Relaxed structures: Sc3Ir2Co

Films of Sc3Ir2Co with (10-10) faces were cut to different thicknesses. Each has the bulk's composition, and bare surfaces. Indices refer to the conventional cell of the ordered crystal (P-3m1). On the cubic axes of the simpler crystal in which Co and Ir aren't told apart, (10-10) is of the type {211}. The in-plane lattice was held at the bulk's, and all atoms relaxed.

The (10-10) surface of Sc3Ir2Co (P-3m1), 3.9 Å film, spin-polarized, relaxed in PBEsol:
12
Lattice="4.4668 0 0 0 10.9401 0 0 0 15.5794" pbc="T T F"
Sc 0 5.384 6.228
Sc 0 1.29 6.307
Sc 2.233 8.347 6.871
Co 0 9.861 7.158
Ir 0 7.436 7.691
Ir 2.233 0 7.79
Ir 2.233 5.47 7.79
Ir 0 3.505 7.889
Co 0 1.079 8.422
Sc 2.233 2.593 8.708
Sc 0 9.65 9.272
Sc 0 5.556 9.352

The (10-10) surface of Sc3Ir2Co (P-3m1), 3.9 Å film, spin-polarized, relaxed in r2SCAN (doubtful):
12
Lattice="4.5199 0 0 0 11.0703 0 0 0 15.5794" pbc="T T F"
Sc 0 1.376 6.267
Sc 0 5.558 6.252
Sc 2.26 8.432 7.024
Co 0 10.008 6.977
Ir 0 3.5 7.717
Ir 2.26 0 7.79
Ir 2.26 5.535 7.79
Ir 0 7.57 7.862
Co 0 1.063 8.603
Sc 2.26 2.639 8.556
Sc 0 5.512 9.328
Sc 0 9.695 9.312

The (10-10) surface of Sc3Ir2Co (P-3m1), 7.7 Å film, spin-polarized, relaxed in PBEsol:
24
Lattice="4.4668 0 0 0 10.9401 0 0 0 19.4485" pbc="T T F"
Sc 0 0.971 6.508
Sc 0 6.438 6.488
Ir 0 3.708 6.768
Co 0 9.302 6.935
Ir 2.233 0.094 7.727
Ir 2.233 5.602 7.693
Sc 2.233 2.804 7.764
Sc 2.233 8.336 7.754
Co 0 1.837 9.013
Ir 0 7.332 9.015
Sc 0 4.554 9.14
Sc 0 10.072 9.14
Sc 2.233 0.868 10.309
Sc 2.233 6.386 10.309
Ir 2.233 3.608 10.434
Co 2.233 9.103 10.435
Sc 0 2.604 11.695
Sc 0 8.136 11.684
Ir 0 10.846 11.721
Ir 0 5.338 11.756
Co 2.233 1.638 12.514
Ir 2.233 7.232 12.68
Sc 2.233 9.969 12.94
Sc 2.233 4.502 12.961

The (10-10) surface of Sc3Ir2Co (P-3m1), 7.7 Å film, spin-polarized, relaxed in r2SCAN (doubtful):
24
Lattice="4.5199 0 0 0 11.0703 0 0 0 19.4485" pbc="T T F"
Sc 0 0.964 6.487
Sc 0 6.367 6.467
Co 0 9.364 6.66
Ir 0 3.627 6.773
Ir 2.26 5.631 7.704
Sc 2.26 8.364 7.729
Ir 2.26 0.032 7.751
Sc 2.26 2.816 7.765
Ir 0 7.413 8.982
Co 0 1.855 9.082
Sc 0 4.602 9.14
Sc 0 10.178 9.099
Sc 2.26 0.892 10.35
Sc 2.26 6.468 10.309
Co 2.26 9.215 10.367
Ir 2.26 3.657 10.467
Sc 0 2.706 11.72
Ir 0 5.44 11.745
Sc 0 8.254 11.683
Ir 0 11.039 11.698
Ir 2.26 7.443 12.675
Co 2.26 1.706 12.788
Sc 2.26 4.704 12.982
Sc 2.26 10.106 12.961

The (10-10) surface of Sc3Ir2Co (P-3m1), 11.6 Å film, spin-polarized, relaxed in PBEsol:
36
Lattice="4.4668 0 0 0 10.9401 0 0 0 23.3177" pbc="T T F"
Sc 0 0.924 6.518
Sc 0 6.41 6.503
Ir 0 3.614 6.766
Co 0 9.13 6.952
Ir 2.233 5.573 7.724
Sc 2.233 8.298 7.743
Ir 2.233 0.068 7.772
Sc 2.233 2.772 7.752
Co 0 1.818 9.059
Sc 0 4.548 9.097
Ir 0 7.317 9.058
Sc 0 10.065 9.11
Sc 2.233 0.917 10.346
Sc 2.233 6.417 10.337
Ir 2.233 3.625 10.383
Co 2.233 9.11 10.386
Ir 0 0 11.659
Sc 0 2.705 11.663
Ir 0 5.47 11.659
Sc 0 8.235 11.655
Co 2.233 1.83 12.931
Ir 2.233 7.315 12.934
Sc 2.233 4.523 12.981
Sc 2.233 10.023 12.971
Sc 0 0.875 14.207
Sc 0 6.392 14.22
Ir 0 3.624 14.26
Co 0 9.122 14.259
Ir 2.233 10.872 15.546
Sc 2.233 2.642 15.575
Ir 2.233 5.367 15.593
Sc 2.233 8.168 15.566
Co 0 1.81 16.366
Ir 0 7.326 16.552
Sc 0 4.53 16.815
Sc 0 10.016 16.799

The (10-10) surface of Sc3Ir2Co (P-3m1), 11.6 Å film, spin-polarized, relaxed in r2SCAN (doubtful):
36
Lattice="4.5199 0 0 0 11.0703 0 0 0 23.3177" pbc="T T F"
Sc 0 0.938 6.46
Sc 0 6.357 6.467
Co 0 9.324 6.636
Ir 0 3.618 6.706
Ir 2.26 0.026 7.734
Sc 2.26 2.807 7.717
Ir 2.26 5.618 7.724
Sc 2.26 8.354 7.732
Co 0 1.837 9.038
Ir 0 7.399 8.989
Sc 0 4.585 9.087
Sc 0 10.183 9.054
Sc 2.26 0.924 10.337
Sc 2.26 6.469 10.336
Co 2.26 9.212 10.341
Ir 2.26 3.662 10.377
Sc 0 8.327 11.644
Ir 0 0 11.659
Sc 0 2.743 11.674
Ir 0 5.535 11.659
Ir 2.26 7.408 12.94
Co 2.26 1.858 12.977
Sc 2.26 4.601 12.982
Sc 2.26 10.147 12.981
Sc 0 6.486 14.231
Sc 0 0.887 14.264
Ir 0 3.671 14.329
Co 0 9.233 14.28
Sc 2.26 2.716 15.586
Ir 2.26 5.452 15.594
Sc 2.26 8.264 15.601
Ir 2.26 11.044 15.584
Ir 0 7.452 16.612
Co 0 1.746 16.682
Sc 0 4.713 16.851
Sc 0 10.132 16.857
